Relaxed point defects in Sc6TeO12 (R-3)

Each is one defect in a periodic cell, named by the atoms that it adds and removes. Nearby atoms may have rearranged, and its site needn't be the most stable one. Unless it was free, the lattice is the bulk crystal's, which may come from another functional.

One interstitial H atom (HO72Sc36Te6, charge +1), loosely relaxed in r2SCAN:
115
Lattice="0 10.6845 2.9117 -9.253 5.3422 -2.9117 -9.253 0 8.7351" pbc="T T T"
O -8.326 6.629 -1.845
H -9.826 6.765 -0.67
O -8.469 8.938 -0.524
Sc -2.49 2.405 -0.23
Sc -5.451 4.659 -0.222
Sc -10.593 9.033 -0.233
Sc -7.106 10.427 -0.221
Sc -7.731 7.092 0.212
Sc -11.484 5.506 0.264
O -9.96 6.968 0.286
O -1.129 3.809 0.56
O -7.339 5.134 0.55
O -5.754 11.823 0.556
O -4.035 6.508 1.02
O -3.575 9.285 1.018
O -8.667 14.515 1.028
O -1.609 0.226 1.057
O -6.182 8.294 1.064
O -3.022 2.459 1.886
O -5.218 4.196 1.901
O -10.214 9.342 1.856
O -7.637 10.431 1.901
O -9.859 12.151 1.855
O -11.106 5.595 2.34
O -8.136 6.916 2.302
O -8.483 3.595 2.364
O -1.915 5.563 2.361
O -3.849 11.603 2.371
O -6.53 13.564 2.374
Sc -10.572 3.618 2.7
Sc -7.108 5.063 2.682
Sc -0.831 7.358 2.679
Sc -5.938 11.638 2.687
Sc -11.728 13.015 2.686
Sc -10.052 7.363 2.795
Te -4.625 2.678 2.915
Te -9.255 10.665 2.899
Te -0.01 10.676 2.908
Sc -13.04 6.022 3.145
Sc -3.822 6.017 3.138
Sc -6.782 8.31 3.149
Sc -3.316 9.725 3.143
Sc -8.421 14.03 3.147
Sc -12.608 9.732 3.152
O -14.997 6.474 3.461
O -5.78 6.481 3.458
O -11.973 7.816 3.468
O -2.731 7.799 3.461
O -14.678 9.769 3.474
O -5.398 9.769 3.468
O -10.402 14.438 3.473
O -4.034 1.155 3.938
O -6.226 2.919 3.947
O -3.603 3.94 3.946
O -12.843 3.953 3.92
O -8.69 9.152 3.941
O -10.879 10.91 3.898
O -8.265 11.945 3.935
O -10.27 4.084 4.804
O -16.9 5.129 4.815
O -7.665 5.113 4.789
O -9.845 6.861 4.81
O -14.908 12.099 4.808
O -5.642 12.096 4.803
O -12.277 13.09 4.805
O -14.465 14.873 4.793
O -8.124 1.543 5.28
O -13.102 6.27 5.279
O -3.885 6.253 5.273
O -15.79 8.212 5.294
O -6.545 8.226 5.276
O -3.521 9.508 5.287
O -12.762 9.563 5.285
Sc -10.087 1.996 5.599
Sc -15.171 6.296 5.584
Sc -5.969 6.299 5.604
Sc -11.736 7.751 5.605
Sc -14.722 10.024 5.606
Sc -5.478 10.012 5.597
Te -9.252 5.339 5.838
Te -13.881 13.363 5.825
Sc -12.554 4.395 6.049
Sc -11.414 10.98 6.048
Sc -6.784 2.944 6.063
Sc -17.674 8.705 6.066
Sc -8.427 8.691 6.068
Sc -7.936 12.406 6.052
O -11.981 2.472 6.371
O -14.648 4.437 6.383
O -10.389 9.149 6.372
O -16.607 10.487 6.38
O -7.356 10.481 6.376
O -10.027 12.441 6.369
O -8.662 3.83 6.858
O -10.856 5.592 6.851
O -8.239 6.612 6.853
O -13.298 11.854 6.858
O -15.48 13.629 6.857
O -9.871 1.496 7.712
O -14.956 6.777 7.75
O -12.28 7.753 7.702
O -14.465 9.532 7.718
O -12.743 4.227 8.185
O -8.482 8.944 8.196
O -11.159 10.899 8.18
O -17.373 12.244 8.189
Sc -10.571 8.974 8.505
Sc -7.098 10.406 8.512
Te -13.859 8.03 8.743
Sc -11.405 5.643 8.951
Sc -7.929 7.075 8.967
Sc -13.045 11.364 8.966
Sc -16.023 13.644 8.971
O -10.024 7.101 9.283
O -10.272 9.416 10.622

One interstitial H atom (HO72Sc36Te6, charge -1), loosely relaxed in r2SCAN:
115
Lattice="0 10.6845 2.9117 -9.253 5.3422 -2.9117 -9.253 0 8.7351" pbc="T T T"
O -8.213 6.603 -1.926
O -8.508 8.893 -0.539
Sc -2.467 2.382 -0.233
Sc -5.39 4.692 -0.243
Sc -10.616 9.01 -0.229
Sc -7.119 10.355 -0.217
H -9.246 5.34 -0.058
Sc -8.424 3.59 0.232
Sc -11.193 5.5 0.227
Sc -8.152 6.945 0.237
O -1.117 3.812 0.531
O -7.132 5.212 0.63
O -10.197 7.242 0.637
O -5.78 11.795 0.562
O -1.619 0.265 0.965
O -4.037 6.492 1.002
O -6.25 8.235 0.994
O -3.646 9.283 1.032
O -8.68 14.488 0.971
O -3.036 2.496 1.824
O -9.906 12.147 1.825
O -5.154 4.213 1.922
O -10.303 9.453 1.922
O -7.661 10.427 1.888
O -1.921 5.582 2.336
O -8.476 3.645 2.371
O -11.113 5.517 2.371
O -8.169 6.876 2.373
O -3.878 11.621 2.367
O -6.55 13.606 2.369
Sc -10.596 3.578 2.706
Sc -7.056 5.072 2.704
Sc -10.107 7.388 2.711
Sc -0.834 7.359 2.675
Sc -5.988 11.665 2.696
Sc -11.757 13.019 2.662
Te -4.593 2.668 2.908
Te -9.268 10.716 2.911
Sc -13.025 5.997 3.098
Sc -3.814 5.998 3.114
Sc -6.8 8.31 3.105
Sc -12.551 9.735 3.135
Sc -3.338 9.741 3.145
O -14.988 6.47 3.434
O -2.751 7.811 3.435
O -5.761 6.51 3.456
O -12 7.8 3.463
O -14.653 9.767 3.46
O -5.419 9.781 3.465
O -10.439 14.255 3.55
O -4.018 1.146 3.907
O -6.212 2.934 3.93
O -12.846 3.916 3.916
O -3.574 3.928 3.944
O -8.674 9.188 3.938
O -8.238 11.979 3.907
O -10.871 10.952 3.951
O -10.271 4.065 4.821
O -7.643 5.105 4.805
O -9.85 6.856 4.806
O -14.936 12.08 4.813
O -5.649 12.111 4.795
O -12.317 13.03 4.816
O -14.472 14.852 4.798
O -13.084 6.24 5.246
O -8.113 1.559 5.259
O -3.887 6.236 5.258
O -15.773 8.21 5.263
O -6.524 8.233 5.276
O -12.755 9.552 5.279
O -3.461 9.559 5.277
Sc -10.082 1.985 5.589
Sc -15.174 6.28 5.573
Sc -5.96 6.302 5.598
Sc -11.734 7.726 5.604
Sc -14.721 10.003 5.594
Sc -5.424 10.033 5.595
Te -9.249 5.346 5.826
Te -13.898 13.336 5.832
Sc -6.768 2.955 6.046
Sc -12.541 4.381 6.031
Sc -8.411 8.7 6.042
Sc -11.425 10.972 6.048
Sc -7.916 12.432 6.012
Sc -17.672 8.671 6.059
O -14.635 4.396 6.34
O -11.979 2.448 6.357
O -10.378 9.149 6.355
O -16.614 10.461 6.376
O -7.336 10.5 6.354
O -10.009 12.416 6.37
O -10.853 5.601 6.846
O -8.237 6.619 6.845
O -8.645 3.846 6.856
O -13.321 11.827 6.872
O -15.489 13.593 6.863
O -14.784 6.724 7.625
O -9.83 1.519 7.685
O -12.26 7.799 7.713
O -14.484 9.517 7.699
O -16.896 15.791 7.676
O -12.708 4.214 8.156
O -8.464 8.94 8.173
O -11.167 10.886 8.183
O -17.382 12.204 8.184
Sc -10.559 8.965 8.485
Sc -7.1 10.423 8.484
Te -13.894 8.005 8.721
Sc -11.391 5.632 8.947
Sc -7.926 7.057 8.965
Sc -13.067 11.344 8.977
Sc -16.033 13.614 8.977
O -10.01 7.098 9.265
O -10.263 9.424 10.585
Te -9.247 10.684 11.614

One interstitial H atom (HO72Sc36Te6, atomic moments summing to 0.9 μB), loosely relaxed in r2SCAN:
115
Lattice="0 10.6845 2.9117 -9.253 5.3422 -2.9117 -9.253 0 8.7351" pbc="T T T"
O -8.329 6.63 -1.851
H -9.832 6.765 -0.688
O -8.467 8.942 -0.519
Sc -2.49 2.397 -0.225
Sc -5.452 4.664 -0.221
Sc -10.582 9.031 -0.24
Sc -7.11 10.439 -0.232
Sc -7.741 7.092 0.216
Sc -11.474 5.498 0.277
O -9.957 6.962 0.27
O -7.339 5.139 0.548
O -1.121 3.804 0.553
O -5.756 11.833 0.555
O -4.037 6.507 1.012
O -3.591 9.29 1.034
O -8.657 14.523 1.038
O -1.611 0.209 1.064
O -6.19 8.294 1.062
O -9.866 12.157 1.848
O -3.014 2.46 1.89
O -5.22 4.192 1.909
O -10.212 9.351 1.852
O -7.637 10.449 1.883
O -8.14 6.918 2.305
O -8.478 3.6 2.371
O -11.098 5.593 2.351
O -1.914 5.557 2.364
O -3.854 11.6 2.381
O -6.53 13.569 2.376
Sc -10.568 3.608 2.719
Sc -7.098 5.071 2.699
Sc -0.839 7.345 2.668
Sc -5.942 11.642 2.685
Sc -11.73 13.014 2.69
Sc -10.057 7.384 2.82
Te -4.62 2.669 2.916
Te -9.253 10.677 2.891
Te -0.013 10.67 2.908
Sc -13.044 6.029 3.144
Sc -3.82 6.013 3.142
Sc -6.782 8.312 3.144
Sc -3.321 9.723 3.149
Sc -12.613 9.735 3.159
Sc -8.416 14.042 3.156
O -5.763 6.504 3.436
O -15.004 6.466 3.457
O -11.996 7.819 3.455
O -2.734 7.797 3.46
O -14.664 9.761 3.487
O -5.4 9.771 3.459
O -10.396 14.435 3.469
O -4.019 1.148 3.935
O -6.212 2.87 3.948
O -3.606 3.937 3.948
O -12.887 3.971 3.919
O -8.668 9.182 3.929
O -10.875 10.92 3.895
O -8.257 11.959 3.922
O -10.374 4.008 4.796
O -16.903 5.121 4.815
O -7.55 5.053 4.777
O -9.847 7.004 4.81
O -14.862 12.08 4.81
O -5.626 12.089 4.79
O -12.269 13.106 4.813
O -14.482 14.857 4.777
O -8.124 1.529 5.265
O -13.114 6.276 5.268
O -3.883 6.251 5.271
O -15.762 8.211 5.309
O -6.537 8.231 5.255
O -3.52 9.505 5.29
O -12.752 9.57 5.289
Sc -10.082 2.012 5.604
Sc -15.166 6.293 5.578
Sc -5.99 6.294 5.61
Sc -11.724 7.74 5.611
Sc -14.712 10.021 5.608
Sc -5.484 10.004 5.592
Te -9.247 5.326 5.844
Te -13.882 13.365 5.826
Sc -12.533 4.398 6.046
Sc -17.659 8.697 6.049
Sc -7.931 12.4 6.049
Sc -6.792 2.952 6.055
Sc -8.439 8.663 6.059
Sc -11.411 10.977 6.058
O -11.994 2.463 6.391
O -14.649 4.44 6.388
O -10.392 9.169 6.388
O -16.61 10.489 6.372
O -7.356 10.475 6.363
O -10.011 12.418 6.353
O -8.655 3.708 6.87
O -10.966 5.635 6.868
O -8.128 6.674 6.867
O -13.285 11.87 6.873
O -15.489 13.618 6.85
O -9.899 1.464 7.712
O -12.292 7.797 7.703
O -14.474 9.544 7.727
O -14.959 6.784 7.751
O -12.761 4.198 8.208
O -8.498 8.963 8.208
O -11.166 10.903 8.191
O -17.379 12.248 8.195
Sc -10.575 8.981 8.509
Sc -7.104 10.409 8.5
Te -13.864 8.037 8.744
Sc -11.417 5.63 8.936
Sc -7.931 7.086 8.951
Sc -13.045 11.371 8.973
Sc -16.024 13.653 8.968
O -10.029 7.093 9.273
O -10.273 9.398 10.632
